Relaxed crystal structures

Ba8Pt3P (R-3m), relaxed in r2SCAN+rVV10:
{"group": "R-3m", "cell": {"a": 9.194, "c": 22.523}, "sites": [["Ba", "6c", 0, 0, 0.2426], ["Ba", "18h", 0.1659, 0.8341, 0.0933], ["Pt", "9d", 0.5, 0, 0.5], ["P", "3b", 0, 0, 0.5]]}

Ba6Rh2Ag (P-31m), relaxed in r2SCAN+rVV10:
{"group": "P-31m", "cell": {"a": 7.723, "c": 7.577}, "sites": [["Ba", "6k", 0.3504, 0, 0.2256], ["Rh", "2c", "1/3", "2/3", 0], ["Ag", "1b", 0, 0, 0.5]]}

Ba6Rh2Ag (C2/m), relaxed in r2SCAN+rVV10:
{"group": "C2/m", "cell": {"a": 7.902, "b": 13.745, "c": 7.688, "beta": 110.09}, "sites": [["Ag", "2a", 0, 0, 0], ["Rh", "4g", 0, 0.3339, 0], ["Ba", "4i", 0.7182, 0, 0.2385], ["Ba", "8j", 0.2559, 0.1803, 0.2287]]}

Ba6Rh2Ag (C2/m), relaxed in r2SCAN:
{"group": "C2/m", "cell": {"a": 7.973, "b": 13.857, "c": 7.895, "beta": 109.91}, "sites": [["Ag", "2a", 0, 0, 0], ["Rh", "4g", 0, 0.3337, 0], ["Ba", "4i", 0.7159, 0, 0.2322], ["Ba", "8j", 0.2553, 0.1808, 0.2239]]}

BaAg3Al2 (Cmcm), relaxed in r2SCAN+rVV10:
{"group": "Cmcm", "cell": {"a": 11.026, "b": 8.733, "c": 5.488}, "sites": [["Ba", "4c", 0, 0.1729, 0.25], ["Ag", "4c", 0, 0.5634, 0.25], ["Ag", "8g", 0.1986, 0.7735, 0.25], ["Al", "8e", 0.295, 0, 0]]}

BaAg3Al2 (P6/mmm), relaxed in r2SCAN+rVV10:
{"group": "P6/mmm", "cell": {"a": 5.942, "c": 4.21}, "sites": [["Ba", "1a", 0, 0, 0], ["Al", "2c", "1/3", "2/3", 0], ["Ag", "3g", 0.5, 0, 0.5]]}

BaAl3Si (I4mm), relaxed in r2SCAN+rVV10:
{"group": "I4mm", "cell": {"a": 4.564, "c": 10.699}, "sites": [["Ba", "2a", 0, 0, 0], ["Al", "2a", 0, 0, 0.3758], ["Al", "4b", 0, 0.5, 0.2451], ["Si", "2a", 0, 0, 0.6207]]}

Ba2MgIr4Ge4 (Cmcm), relaxed in r2SCAN+rVV10:
{"group": "Cmcm", "cell": {"a": 11.098, "b": 7.093, "c": 11.562}, "sites": [["Ba", "8e", 0.2057, 0, 0], ["Mg", "4c", 0, 0.0182, 0.25], ["Ir", "8f", 0, 0.3226, 0.6299], ["Ir", "8g", 0.1271, 0.368, 0.25], ["Ge", "8f", 0, 0.3324, 0.0771], ["Ge", "8g", 0.1855, 0.7072, 0.25]]}
